Relaxed structures from a DFT study of Hf(NMe2)4 adsorbed on fluorinated anatase TiO2(101), with 5.2 terminal F and 5.2 bridging F per nm²

They can include metastable forms and reference structures, such as a clean host or a free molecule. Learned potentials proposed many of the starting structures, and made any amorphous part.

A slab (C8F24H24HfN4O84Ti48), relaxed in r2SCAN+rVV10 with the first 42 atoms held:
193
Lattice="11.3252 0 0 0 10.2475 0 0 0 39" pbc="T T F"
F 3.767 3.546 5.002
F 7.538 3.544 5.002
F 11.314 3.545 5
F 1.879 8.669 5.002
F 5.65 8.667 5.001
F 9.429 8.669 5.001
F 3.764 1.224 6.089
F 7.542 1.224 6.09
F 11.317 1.224 6.089
F 1.877 6.347 6.089
F 5.652 6.347 6.089
F 9.429 6.348 6.089
Ti 3.766 3.128 6.697
Ti 7.542 3.128 6.697
Ti 11.317 3.127 6.695
Ti 1.878 8.25 6.697
Ti 5.652 8.25 6.696
Ti 9.428 8.251 6.696
O 1.878 3.411 6.979
O 5.653 3.412 6.982
O 9.428 3.411 6.98
O 3.765 8.535 6.982
O 7.541 8.535 6.98
O 11.316 8.536 6.98
O 3.765 4.921 7.495
O 7.541 4.921 7.494
O 11.316 4.92 7.494
O 1.878 10.044 7.495
O 5.653 10.044 7.493
O 9.428 10.045 7.494
Ti 3.766 0.142 7.724
Ti 7.541 0.141 7.724
Ti 11.317 0.142 7.724
Ti 1.879 5.265 7.725
Ti 5.654 5.265 7.725
Ti 9.43 5.266 7.725
O 3.767 1.957 8.402
O 7.542 1.957 8.403
O 11.316 1.958 8.403
O 1.879 7.081 8.402
O 5.655 7.081 8.403
O 9.43 7.081 8.403
O 1.878 4.922 9.577
O 5.652 4.923 9.573
O 9.43 4.922 9.574
O 3.765 10.045 9.574
O 7.541 10.045 9.572
O 11.317 10.045 9.574
Ti 3.764 1.674 10.267
Ti 7.542 1.678 10.265
Ti 11.319 1.675 10.267
Ti 1.879 6.795 10.268
Ti 5.651 6.806 10.269
Ti 9.432 6.804 10.269
O 1.879 2.024 10.463
O 5.653 2.024 10.463
O 9.43 2.024 10.463
O 3.764 7.147 10.462
O 7.542 7.147 10.461
O 11.319 7.147 10.463
O 7.542 3.504 11.047
O 5.652 8.627 11.047
O 9.431 8.627 11.048
O 3.765 3.502 11.052
O 11.317 3.502 11.053
O 1.879 8.625 11.054
Ti 1.879 3.857 11.215
Ti 5.652 3.861 11.189
Ti 9.431 3.86 11.193
Ti 3.763 8.982 11.209
Ti 7.542 8.977 11.198
Ti 11.32 8.981 11.207
O 3.761 0.584 11.917
O 7.542 0.586 11.912
O 11.322 0.585 11.916
O 1.879 5.71 11.924
O 5.649 5.716 11.916
O 9.435 5.714 11.918
O 1.877 3.543 13.123
O 9.428 3.549 13.109
O 5.655 3.551 13.104
O 3.767 8.664 13.12
O 7.539 8.661 13.105
O 11.317 8.667 13.119
Ti 3.759 0.272 13.777
Ti 7.543 0.281 13.764
Ti 11.323 0.277 13.774
Ti 1.881 5.391 13.783
Ti 5.65 5.419 13.775
Ti 9.433 5.414 13.776
O 1.878 0.629 13.983
O 5.654 0.635 13.966
O 9.431 0.639 13.964
O 3.765 5.76 13.986
O 7.542 5.762 13.967
O 11.319 5.757 13.988
O 3.763 2.108 14.572
O 7.542 2.104 14.588
O 11.32 2.108 14.579
O 1.879 7.23 14.593
O 5.652 7.23 14.594
O 9.431 7.229 14.587
Ti 1.879 2.453 14.735
Ti 5.649 2.464 14.658
Ti 9.434 2.464 14.671
Ti 3.759 7.587 14.732
Ti 7.543 7.581 14.704
Ti 11.322 7.583 14.725
O 7.554 9.454 15.426
O 1.885 4.327 15.47
O 5.664 4.339 15.452
O 9.42 4.337 15.458
O 3.757 9.466 15.46
O 11.319 9.47 15.459
O 5.603 2.163 16.61
O 9.476 2.162 16.629
O 1.878 2.155 16.679
O 3.752 7.306 16.67
O 7.545 7.301 16.659
O 11.323 7.304 16.66
Ti 7.544 9.147 17.231
Ti 1.889 3.976 17.275
Ti 5.645 4.048 17.259
Ti 9.439 4.046 17.266
Ti 0.007 9.13 17.261
Ti 3.752 9.121 17.269
O 3.77 4.353 17.54
O 7.543 4.36 17.54
O 11.324 4.354 17.532
O 1.882 9.521 17.52
O 5.646 9.498 17.47
O 9.438 9.48 17.517
O 7.542 0.767 17.923
Ti 5.645 1.076 18.105
Ti 9.425 1.079 18.142
O 1.888 5.847 18.114
O 5.656 5.855 18.058
O 9.431 5.861 18.058
O 3.785 0.719 18.196
O 11.291 0.711 18.202
Ti 0.019 6.15 18.301
Ti 3.757 6.161 18.331
Ti 7.541 6.172 18.267
Ti 1.88 1.033 18.367
F 5.68 2.883 18.929
F 9.416 2.891 18.949
F 1.88 2.922 18.986
F 0.082 8.051 18.95
F 3.786 8.058 18.972
F 7.511 8.123 18.963
F 6.03 0.528 20.005
F 9.016 0.544 20.038
F 7.557 5.85 20.047
F 11.251 5.771 20.045
F 1.852 0.602 20.108
F 3.826 5.761 20.063
H 10.001 8.868 20.415
H 9.164 7.359 20.752
C 9.71 8.186 21.198
H 6.323 3.848 21.338
H 5.934 8.324 21.277
H 10.954 0.161 21.431
Hf 7.442 0.379 21.485
H 8.681 3.994 21.591
H 10.592 7.787 21.703
H 5.451 2.389 21.815
H 4.357 8.942 21.751
N 7.553 2.285 22.06
H 9.627 2.616 22.137
C 6.297 3.033 22.068
C 5.362 8.716 22.131
N 8.775 8.828 22.141
C 8.69 3.151 22.293
C 10.746 0.101 22.493
H 7.908 7.001 22.515
N 5.997 9.897 22.703
N 9.319 10.101 22.762
H 10.983 1.066 22.938
H 5.279 7.895 22.858
H 0.053 9.586 22.956
H 6.104 3.462 23.062
C 8.344 7.805 23.107
H 8.683 3.563 23.315
H 4.237 0.394 23.596
H 9.197 7.406 23.665
C 5.281 0.156 23.846
H 7.582 8.192 23.775
H 5.753 1.068 24.218
C 9.064 10.226 24.203
H 8.01 10.087 24.422
H 9.329 1.002 24.466
H 5.254 9.67 24.668
H 9.674 9.535 24.793

A slab (C8F24H24HfN4O84Ti48), relaxed in r2SCAN+rVV10 with the first 42 atoms held:
193
Lattice="11.3252 0 0 0 10.2475 0 0 0 39" pbc="T T F"
F 3.767 3.546 5.002
F 7.538 3.544 5.002
F 11.314 3.545 5
F 1.879 8.669 5.002
F 5.65 8.667 5.001
F 9.429 8.669 5.001
F 3.764 1.224 6.089
F 7.542 1.224 6.09
F 11.317 1.224 6.089
F 1.877 6.347 6.089
F 5.652 6.347 6.089
F 9.429 6.348 6.089
Ti 3.766 3.128 6.697
Ti 7.542 3.128 6.697
Ti 11.317 3.127 6.695
Ti 1.878 8.25 6.697
Ti 5.652 8.25 6.696
Ti 9.428 8.251 6.696
O 1.878 3.411 6.979
O 5.653 3.412 6.982
O 9.428 3.411 6.98
O 3.765 8.535 6.982
O 7.541 8.535 6.98
O 11.316 8.536 6.98
O 3.765 4.921 7.495
O 7.541 4.921 7.494
O 11.316 4.92 7.494
O 1.878 10.044 7.495
O 5.653 10.044 7.493
O 9.428 10.045 7.494
Ti 3.766 0.142 7.724
Ti 7.541 0.141 7.724
Ti 11.317 0.142 7.724
Ti 1.879 5.265 7.725
Ti 5.654 5.265 7.725
Ti 9.43 5.266 7.725
O 3.767 1.957 8.402
O 7.542 1.957 8.403
O 11.316 1.958 8.403
O 1.879 7.081 8.402
O 5.655 7.081 8.403
O 9.43 7.081 8.403
O 1.878 4.923 9.573
O 5.654 4.923 9.573
O 9.429 4.923 9.574
O 3.766 10.048 9.572
O 7.541 10.047 9.571
O 11.316 10.047 9.571
Ti 3.766 1.678 10.265
Ti 7.54 1.679 10.265
Ti 11.317 1.679 10.265
Ti 1.88 6.799 10.266
Ti 5.653 6.8 10.266
Ti 9.43 6.802 10.268
O 1.879 2.026 10.462
O 5.654 2.026 10.462
O 9.429 2.026 10.463
O 3.766 7.146 10.464
O 7.542 7.146 10.464
O 11.317 7.146 10.464
O 3.766 3.505 11.045
O 7.542 3.505 11.047
O 11.316 3.505 11.046
O 1.879 8.629 11.04
O 5.654 8.629 11.039
O 9.43 8.629 11.039
Ti 1.879 3.858 11.215
Ti 5.653 3.858 11.214
Ti 9.429 3.86 11.207
Ti 3.767 8.982 11.212
Ti 7.541 8.98 11.207
Ti 11.318 8.982 11.209
O 3.766 0.591 11.91
O 7.54 0.59 11.908
O 11.317 0.59 11.909
O 1.878 5.713 11.914
O 5.655 5.713 11.914
O 9.431 5.712 11.917
O 1.878 3.552 13.111
O 5.652 3.553 13.112
O 9.43 3.551 13.113
O 3.768 8.679 13.106
O 7.543 8.677 13.102
O 11.317 8.678 13.105
Ti 3.765 0.288 13.773
Ti 7.538 0.29 13.768
Ti 11.319 0.29 13.77
Ti 1.881 5.408 13.777
Ti 5.653 5.409 13.776
Ti 9.431 5.413 13.78
O 1.879 0.648 13.967
O 5.652 0.647 13.968
O 9.428 0.645 13.966
O 3.767 5.762 13.977
O 7.543 5.764 13.975
O 11.317 5.763 13.981
O 3.766 2.117 14.578
O 7.542 2.116 14.571
O 11.314 2.117 14.572
O 1.88 7.242 14.56
O 5.654 7.243 14.56
O 9.431 7.241 14.564
Ti 1.879 2.467 14.736
Ti 5.652 2.466 14.735
Ti 9.428 2.467 14.711
Ti 3.767 7.59 14.733
Ti 7.541 7.59 14.722
Ti 11.321 7.591 14.725
O 1.88 4.349 15.445
O 5.663 4.351 15.448
O 3.76 9.474 15.437
O 7.534 9.476 15.428
O 11.323 9.479 15.435
O 9.425 4.338 15.454
O 1.867 2.193 16.64
O 5.66 2.194 16.636
O 9.432 2.17 16.643
O 0 7.324 16.629
O 3.767 7.319 16.629
O 7.539 7.321 16.624
Ti 7.53 9.166 17.245
Ti 1.885 4.03 17.265
Ti 5.652 4.027 17.265
Ti 9.434 4.042 17.274
Ti 3.761 9.152 17.255
Ti 11.323 9.161 17.252
O 3.769 4.374 17.521
O 11.319 4.371 17.528
O 1.874 9.505 17.515
O 5.65 9.501 17.502
O 9.428 9.528 17.473
O 7.545 4.36 17.55
O 3.765 0.758 18.04
O 1.882 5.885 18.047
O 5.659 5.884 18.047
O 9.433 5.874 18.035
O 11.311 0.747 18.106
O 7.537 0.758 18.064
Ti 9.425 1.064 18.223
Ti 5.639 1.047 18.3
Ti 1.882 1.057 18.31
Ti 0.003 6.177 18.29
Ti 3.77 6.173 18.313
Ti 7.538 6.181 18.282
F 5.631 2.94 18.938
F 9.454 2.92 18.946
F 1.878 2.954 18.937
F 3.766 8.076 18.93
F 7.572 8.097 18.903
F 11.275 8.088 18.916
F 5.646 0.614 20.024
F 1.933 0.655 20.035
F -0.001 5.822 20.026
F 3.776 5.768 20.029
F 7.561 5.84 20.024
F 9.357 0.55 20.064
H 7.585 3.511 20.541
H 9.728 4.545 21.209
H 6.789 8.219 21.235
H 1.085 9.021 21.227
H 7.054 2.033 21.343
H 8.55 8.143 21.323
H 10.72 8.52 21.301
C 7.566 2.992 21.503
C 7.651 8.383 21.894
C 0.204 8.969 21.878
N 8.906 2.793 22.025
H 6.94 3.585 22.187
C 9.645 4.021 22.167
Hf 9.257 0.821 22.263
N 11.159 0.026 22.371
N 7.68 9.736 22.388
H 5.59 9.992 22.356
H 1.796 0.775 22.454
H 10.657 3.827 22.53
H 7.567 7.658 22.719
H 0.449 8.287 22.708
H 9.151 4.712 22.869
C 6.443 10.1 23.037
C 0.905 0.677 23.084
H 6.476 0.885 23.394
H 0.603 1.675 23.413
H 6.258 9.454 23.91
H 1.189 0.104 23.982
N 9.274 0.956 24.372
H 9.367 9.115 24.528
H 9.247 3.032 24.6
C 9.291 2.128 25.204
C 9.341 10 25.164
H 10.196 2.158 25.832
H 8.472 9.915 25.834
H 10.236 9.998 25.805
H 8.436 2.134 25.899

A slab (C8F24H24HfN4O84Ti48), relaxed in r2SCAN+rVV10 with the first 42 atoms held:
193
Lattice="11.3252 0 0 0 10.2475 0 0 0 39" pbc="T T F"
F 3.767 3.546 5.002
F 7.538 3.544 5.002
F 11.314 3.545 5
F 1.879 8.669 5.002
F 5.65 8.667 5.001
F 9.429 8.669 5.001
F 3.764 1.224 6.089
F 7.542 1.224 6.09
F 11.317 1.224 6.089
F 1.877 6.347 6.089
F 5.652 6.347 6.089
F 9.429 6.348 6.089
Ti 3.766 3.128 6.697
Ti 7.542 3.128 6.697
Ti 11.317 3.127 6.695
Ti 1.878 8.25 6.697
Ti 5.652 8.25 6.696
Ti 9.428 8.251 6.696
O 1.878 3.411 6.979
O 5.653 3.412 6.982
O 9.428 3.411 6.98
O 3.765 8.535 6.982
O 7.541 8.535 6.98
O 11.316 8.536 6.98
O 3.765 4.921 7.495
O 7.541 4.921 7.494
O 11.316 4.92 7.494
O 1.878 10.044 7.495
O 5.653 10.044 7.493
O 9.428 10.045 7.494
Ti 3.766 0.142 7.724
Ti 7.541 0.141 7.724
Ti 11.317 0.142 7.724
Ti 1.879 5.265 7.725
Ti 5.654 5.265 7.725
Ti 9.43 5.266 7.725
O 3.767 1.957 8.402
O 7.542 1.957 8.403
O 11.316 1.958 8.403
O 1.879 7.081 8.402
O 5.655 7.081 8.403
O 9.43 7.081 8.403
O 1.879 4.925 9.571
O 5.655 4.925 9.572
O 9.43 4.924 9.573
O 3.767 10.046 9.572
O 7.539 10.046 9.574
O 11.315 10.047 9.572
Ti 3.769 1.677 10.265
Ti 7.544 1.677 10.265
Ti 11.316 1.678 10.265
Ti 1.878 6.808 10.267
Ti 5.654 6.801 10.264
Ti 9.427 6.801 10.266
O 1.88 2.025 10.462
O 5.656 2.023 10.463
O 9.431 2.024 10.464
O 7.54 7.15 10.464
O 11.314 7.149 10.464
O 3.766 7.15 10.463
O 3.768 3.506 11.039
O 7.544 3.505 11.041
O 11.318 3.506 11.041
O 1.877 8.631 11.043
O 5.654 8.629 11.05
O 9.427 8.63 11.045
Ti 1.881 3.861 11.198
Ti 5.657 3.854 11.215
Ti 9.43 3.858 11.214
Ti 3.767 8.983 11.213
Ti 7.54 8.984 11.217
Ti 11.313 8.983 11.213
O 3.771 0.591 11.911
O 7.547 0.591 11.913
O 11.317 0.591 11.912
O 1.875 5.716 11.91
O 5.651 5.714 11.91
O 9.423 5.714 11.915
O 1.884 3.555 13.098
O 5.66 3.555 13.106
O 9.434 3.553 13.11
O 3.759 8.681 13.113
O 7.543 8.683 13.118
O 11.313 8.678 13.109
Ti 3.778 0.289 13.773
Ti 7.546 0.288 13.774
Ti 11.319 0.288 13.774
Ti 1.874 5.426 13.774
Ti 5.649 5.41 13.766
Ti 9.421 5.411 13.776
O 1.886 0.642 13.968
O 5.66 0.649 13.963
O 9.432 0.639 13.98
O 3.762 5.772 13.973
O 7.536 5.771 13.978
O 11.309 5.772 13.973
O 3.774 2.121 14.561
O 7.549 2.121 14.565
O 11.322 2.117 14.569
O 1.875 7.244 14.572
O 5.649 7.244 14.563
O 9.422 7.244 14.574
Ti 1.888 2.474 14.686
Ti 5.664 2.462 14.745
Ti 9.433 2.465 14.735
Ti 3.768 7.593 14.735
Ti 7.532 7.591 14.743
Ti 11.306 7.592 14.733
O 1.862 4.346 15.426
O 9.417 4.344 15.442
O 5.641 4.351 15.432
O 3.81 9.483 15.449
O 11.32 9.479 15.44
O 7.513 9.489 15.46
O 1.912 2.183 16.609
O 5.685 2.194 16.642
O 9.427 2.184 16.645
O 3.767 7.327 16.636
O 7.523 7.327 16.637
O 11.302 7.327 16.635
Ti 5.645 4.035 17.244
Ti 9.418 4.024 17.261
Ti 1.864 4.073 17.253
Ti 3.787 9.158 17.263
Ti 7.539 9.157 17.269
Ti 11.317 9.156 17.257
O 3.751 4.379 17.504
O 7.532 4.37 17.513
O 11.297 4.392 17.491
O 1.886 9.52 17.481
O 9.429 9.531 17.493
O 5.663 9.488 17.619
O 1.866 5.886 18.026
O 5.643 5.89 18.042
O 0.011 0.753 18.086
O 3.785 0.755 18.06
O 9.417 5.874 18.065
O 7.536 0.743 18.168
Ti 1.865 1.095 18.171
Ti 9.415 1.051 18.318
Ti 3.763 6.166 18.298
Ti 7.531 6.155 18.316
Ti 11.291 6.174 18.306
Ti 5.624 1.072 18.38
F 1.76 2.963 18.876
F 5.601 2.987 18.908
F 9.422 2.951 18.944
F 7.645 8.039 18.928
F 3.735 8.079 18.94
F 11.305 8.081 18.929
F 9.509 0.633 20.049
F 2.09 0.703 19.994
F 7.487 5.735 20.032
F 0.014 5.764 20.024
F 3.749 5.782 20.022
H 5.66 8.97 20.296
N 5.668 0.853 20.399
H 7.277 9.702 20.483
H 7.471 1.993 20.587
C 6.223 9.779 20.759
F 3.57 2.765 20.888
H 1.853 7.795 20.852
C 6.502 1.879 21.08
H 5.996 2.839 21.095
H 1.064 9.353 21.18
H 1.207 3.039 21.259
H 11.213 1.902 21.612
C 1.743 8.606 21.584
Hf 3.504 1.001 21.71
H 3.985 7.307 21.752
H 6.176 9.659 21.847
N 3.03 9.172 21.934
C 0.74 2.451 22.046
H 6.688 1.554 22.107
C 3.859 8.12 22.479
H 1.271 8.156 22.472
N 1.687 1.541 22.638
H 0.323 3.13 22.804
H 4.849 8.474 22.758
H 4.449 3.377 23.026
H 3.392 7.673 23.371
N 4.51 1.316 23.483
H 0.296 0.305 23.608
C 1.187 0.914 23.829
C 4.742 2.709 23.836
H 5.804 2.885 24.061
H 1.941 0.262 24.27
H 4.625 9.667 24.385
C 4.893 0.456 24.576
H 0.878 1.666 24.57
H 4.168 2.983 24.733
H 5.978 0.504 24.762
H 4.401 0.766 25.51

A slab (C8F24H24HfN4O84Ti48), relaxed in r2SCAN+rVV10 with the first 42 atoms held:
193
Lattice="11.3252 0 0 0 10.2475 0 0 0 39" pbc="T T F"
F 3.767 3.546 5.002
F 7.538 3.544 5.002
F 11.314 3.545 5
F 1.879 8.669 5.002
F 5.65 8.667 5.001
F 9.429 8.669 5.001
F 3.764 1.224 6.089
F 7.542 1.224 6.09
F 11.317 1.224 6.089
F 1.877 6.347 6.089
F 5.652 6.347 6.089
F 9.429 6.348 6.089
Ti 3.766 3.128 6.697
Ti 7.542 3.128 6.697
Ti 11.317 3.127 6.695
Ti 1.878 8.25 6.697
Ti 5.652 8.25 6.696
Ti 9.428 8.251 6.696
O 1.878 3.411 6.979
O 5.653 3.412 6.982
O 9.428 3.411 6.98
O 3.765 8.535 6.982
O 7.541 8.535 6.98
O 11.316 8.536 6.98
O 3.765 4.921 7.495
O 7.541 4.921 7.494
O 11.316 4.92 7.494
O 1.878 10.044 7.495
O 5.653 10.044 7.493
O 9.428 10.045 7.494
Ti 3.766 0.142 7.724
Ti 7.541 0.141 7.724
Ti 11.317 0.142 7.724
Ti 1.879 5.265 7.725
Ti 5.654 5.265 7.725
Ti 9.43 5.266 7.725
O 3.767 1.957 8.402
O 7.542 1.957 8.403
O 11.316 1.958 8.403
O 1.879 7.081 8.402
O 5.655 7.081 8.403
O 9.43 7.081 8.403
O 1.878 4.923 9.573
O 5.654 4.923 9.572
O 9.43 4.923 9.572
O 3.767 10.046 9.573
O 7.54 10.046 9.572
O 11.317 10.047 9.572
Ti 3.765 1.676 10.266
Ti 7.543 1.677 10.265
Ti 11.317 1.676 10.265
Ti 1.879 6.8 10.266
Ti 5.654 6.805 10.267
Ti 9.43 6.8 10.266
O 1.879 2.023 10.463
O 5.654 2.023 10.463
O 9.43 2.023 10.463
O 3.766 7.148 10.463
O 7.542 7.147 10.464
O 11.317 7.147 10.464
O 3.767 3.505 11.042
O 7.542 3.505 11.041
O 11.317 3.504 11.044
O 1.879 8.629 11.043
O 5.654 8.629 11.044
O 9.43 8.629 11.042
Ti 1.879 3.857 11.213
Ti 5.654 3.858 11.201
Ti 9.43 3.857 11.212
Ti 3.765 8.982 11.213
Ti 7.543 8.982 11.21
Ti 11.317 8.982 11.214
O 3.764 0.589 11.912
O 7.544 0.589 11.911
O 11.318 0.589 11.912
O 1.881 5.712 11.913
O 5.653 5.712 11.912
O 9.43 5.713 11.912
O 5.654 3.549 13.104
O 1.881 3.551 13.11
O 9.428 3.552 13.108
O 3.765 8.676 13.111
O 7.543 8.676 13.107
O 11.318 8.676 13.109
Ti 3.764 0.284 13.775
Ti 7.545 0.286 13.773
Ti 11.318 0.283 13.775
Ti 1.878 5.408 13.775
Ti 5.654 5.418 13.773
Ti 9.431 5.41 13.773
O 1.88 0.64 13.976
O 5.654 0.644 13.964
O 9.43 0.641 13.972
O 3.767 5.764 13.979
O 7.542 5.765 13.973
O 11.318 5.765 13.973
O 3.768 2.116 14.568
O 7.541 2.116 14.568
O 11.318 2.115 14.57
O 1.88 7.241 14.567
O 5.654 7.239 14.566
O 9.43 7.241 14.566
Ti 1.879 2.464 14.733
Ti 5.655 2.468 14.697
Ti 9.431 2.463 14.731
Ti 3.764 7.589 14.735
Ti 7.545 7.59 14.727
Ti 11.318 7.587 14.737
O 1.874 4.346 15.444
O 5.656 4.34 15.436
O 9.433 4.348 15.441
O 3.774 9.476 15.447
O 7.537 9.475 15.439
O 11.316 9.471 15.442
O 1.886 2.188 16.638
O 5.652 2.178 16.634
O 9.428 2.191 16.632
O 3.763 7.319 16.638
O 7.544 7.319 16.627
O 11.321 7.315 16.634
Ti 1.874 4.021 17.261
Ti 9.439 4.022 17.254
Ti 5.65 4.065 17.256
Ti 3.762 9.147 17.263
Ti 11.318 9.146 17.259
Ti 7.549 9.159 17.258
O 3.761 4.376 17.509
O 7.545 4.365 17.518
O 11.319 4.372 17.52
O 1.883 9.502 17.507
O 5.653 9.514 17.518
O 9.43 9.495 17.511
O 7.542 0.759 18.049
O 5.653 5.879 18.024
O 9.431 5.88 18.044
O 3.774 0.749 18.097
O 11.316 0.751 18.056
O 1.878 5.877 18.071
Ti 5.654 1.085 18.204
Ti 1.873 1.042 18.307
Ti 9.435 1.042 18.308
Ti 3.753 6.164 18.31
Ti 7.556 6.168 18.276
Ti 11.317 6.168 18.323
F 1.881 2.939 18.939
F 9.454 2.94 18.933
F 5.625 2.969 18.916
F 3.759 8.066 18.938
F 7.538 8.076 18.92
F 11.318 8.068 18.935
F 1.856 0.612 20.029
F 9.405 0.62 20.03
F 3.809 5.74 20.029
F 7.524 5.78 20.008
F 11.293 5.75 20.036
F 5.736 0.741 20.071
H 5.793 7.523 20.663
H 8.332 3.477 20.917
H 6.57 3.457 21.03
H 2.798 2.442 21.255
H 4.458 3.05 21.31
H 8.252 7.832 21.257
H 4.615 8.574 21.447
C 7.489 3.332 21.602
C 5.55 8.021 21.606
C 3.681 2.556 21.896
N 6.614 8.906 22.032
H 9.651 1.923 22.231
N 7.549 2.039 22.239
C 7.883 8.24 22.203
Hf 6.087 0.602 22.251
H 7.539 4.146 22.343
H 5.349 7.234 22.349
H 2.234 0.372 22.403
N 4.131 1.283 22.406
H 8.635 8.936 22.583
H 3.396 3.234 22.716
C 8.805 1.834 22.924
H 7.804 7.396 22.907
C 3.086 0.547 23.072
H 8.842 0.845 23.388
H 3.458 9.831 23.43
H 8.943 2.579 23.723
H 2.711 1.102 23.946
N 6.151 0.487 24.358
H 5.476 2.466 24.519
H 6.886 8.792 24.596
C 5.723 1.613 25.152
C 6.549 9.634 25.196
H 4.835 1.366 25.754
H 5.715 9.294 25.83
H 6.51 1.917 25.858
H 7.355 9.932 25.885

A slab (C8F24H24HfN4O84Ti48), relaxed in r2SCAN+rVV10 with the first 42 atoms held:
193
Lattice="11.3252 0 0 0 10.2475 0 0 0 39" pbc="T T F"
F 3.767 3.546 5.002
F 7.538 3.544 5.002
F 11.314 3.545 5
F 1.879 8.669 5.002
F 5.65 8.667 5.001
F 9.429 8.669 5.001
F 3.764 1.224 6.089
F 7.542 1.224 6.09
F 11.317 1.224 6.089
F 1.877 6.347 6.089
F 5.652 6.347 6.089
F 9.429 6.348 6.089
Ti 3.766 3.128 6.697
Ti 7.542 3.128 6.697
Ti 11.317 3.127 6.695
Ti 1.878 8.25 6.697
Ti 5.652 8.25 6.696
Ti 9.428 8.251 6.696
O 1.878 3.411 6.979
O 5.653 3.412 6.982
O 9.428 3.411 6.98
O 3.765 8.535 6.982
O 7.541 8.535 6.98
O 11.316 8.536 6.98
O 3.765 4.921 7.495
O 7.541 4.921 7.494
O 11.316 4.92 7.494
O 1.878 10.044 7.495
O 5.653 10.044 7.493
O 9.428 10.045 7.494
Ti 3.766 0.142 7.724
Ti 7.541 0.141 7.724
Ti 11.317 0.142 7.724
Ti 1.879 5.265 7.725
Ti 5.654 5.265 7.725
Ti 9.43 5.266 7.725
O 3.767 1.957 8.402
O 7.542 1.957 8.403
O 11.316 1.958 8.403
O 1.879 7.081 8.402
O 5.655 7.081 8.403
O 9.43 7.081 8.403
O 1.878 4.923 9.572
O 5.654 4.924 9.572
O 9.429 4.923 9.573
O 3.767 10.047 9.572
O 7.541 10.046 9.573
O 11.316 10.047 9.572
Ti 3.765 1.678 10.266
Ti 7.543 1.677 10.265
Ti 11.316 1.677 10.265
Ti 1.878 6.801 10.265
Ti 5.654 6.806 10.267
Ti 9.43 6.801 10.266
O 1.879 2.024 10.463
O 5.654 2.024 10.463
O 9.429 2.024 10.463
O 3.767 7.148 10.463
O 7.542 7.148 10.464
O 11.317 7.148 10.464
O 3.767 3.505 11.042
O 7.542 3.505 11.042
O 11.316 3.505 11.045
O 1.879 8.629 11.042
O 5.654 8.629 11.044
O 9.429 8.629 11.043
Ti 1.878 3.857 11.213
Ti 5.654 3.858 11.201
Ti 9.43 3.858 11.213
Ti 3.765 8.982 11.21
Ti 7.543 8.982 11.213
Ti 11.316 8.982 11.215
O 3.765 0.59 11.911
O 7.544 0.59 11.912
O 11.316 0.59 11.912
O 1.879 5.714 11.912
O 5.656 5.713 11.912
O 9.428 5.713 11.913
O 1.88 3.554 13.109
O 5.655 3.551 13.104
O 9.428 3.553 13.11
O 3.766 8.678 13.107
O 7.543 8.678 13.111
O 11.316 8.677 13.109
Ti 3.764 0.288 13.773
Ti 7.545 0.286 13.774
Ti 11.317 0.285 13.775
Ti 1.878 5.411 13.773
Ti 5.655 5.421 13.773
Ti 9.431 5.41 13.775
O 1.879 0.643 13.972
O 5.655 0.646 13.964
O 9.429 0.642 13.975
O 3.767 5.768 13.973
O 7.542 5.767 13.978
O 11.317 5.767 13.973
O 3.768 2.118 14.568
O 7.541 2.118 14.569
O 11.316 2.117 14.571
O 1.879 7.243 14.567
O 5.655 7.241 14.566
O 9.429 7.242 14.568
Ti 1.878 2.465 14.732
Ti 5.654 2.47 14.697
Ti 9.43 2.466 14.733
Ti 3.764 7.592 14.728
Ti 7.545 7.591 14.735
Ti 11.317 7.589 14.738
O 5.653 4.343 15.435
O 9.436 4.349 15.444
O 1.877 4.351 15.441
O 3.772 9.477 15.44
O 7.536 9.478 15.446
O 11.319 9.473 15.442
O 1.881 2.194 16.633
O 5.657 2.181 16.633
O 9.424 2.191 16.638
O 3.765 7.322 16.629
O 7.546 7.322 16.637
O 11.314 7.317 16.635
Ti 1.872 4.026 17.255
Ti 9.436 4.024 17.26
Ti 5.659 4.069 17.256
Ti 7.548 9.15 17.263
Ti 11.317 9.148 17.26
Ti 3.76 9.162 17.259
O 3.764 4.369 17.52
O 7.549 4.379 17.509
O 11.316 4.376 17.52
O 1.88 9.498 17.511
O 5.657 9.517 17.518
O 9.428 9.505 17.507
O 3.768 0.762 18.05
O 1.879 5.883 18.047
O 5.657 5.882 18.023
O 7.536 0.753 18.094
O 11.319 0.753 18.059
O 9.431 5.879 18.071
Ti 5.657 1.089 18.202
Ti 1.875 1.045 18.309
Ti 9.437 1.045 18.308
Ti 3.755 6.173 18.278
Ti 7.557 6.167 18.309
Ti 11.319 6.171 18.324
F 1.855 2.943 18.933
F 9.431 2.943 18.939
F 5.684 2.973 18.914
F 3.771 8.082 18.923
F 7.553 8.069 18.937
F 11.316 8.071 18.935
F 1.907 0.624 20.03
F 9.448 0.617 20.03
F 7.501 5.742 20.029
F 0.015 5.752 20.037
F 3.79 5.789 20.011
F 5.58 0.746 20.07
H 5.543 7.55 20.671
H 2.977 3.485 20.91
H 4.738 3.473 21.028
H 8.527 2.495 21.245
H 6.859 3.084 21.265
H 3.107 7.826 21.311
H 6.728 8.616 21.424
C 3.818 3.345 21.598
C 5.803 8.053 21.607
C 7.634 2.609 21.87
N 4.74 8.927 22.055
H 1.662 1.924 22.229
N 3.763 2.051 22.236
C 3.482 8.246 22.249
Hf 5.242 0.632 22.25
H 3.763 4.159 22.338
H 6.03 7.271 22.347
H 9.103 0.459 22.422
N 7.192 1.339 22.393
H 2.726 8.933 22.635
H 7.898 3.303 22.683
C 2.509 1.842 22.921
H 3.583 7.408 22.958
C 8.238 0.623 23.078
H 2.478 0.855 23.389
H 7.877 9.903 23.436
H 2.368 2.589 23.717
H 8.592 1.19 23.954
N 5.192 0.544 24.358
H 5.786 2.551 24.482
H 4.546 8.824 24.63
C 5.581 1.699 25.13
C 4.853 9.687 25.215
H 6.485 1.498 25.727
H 4.79 1.982 25.84
H 5.711 9.391 25.842
H 4.045 9.958 25.913
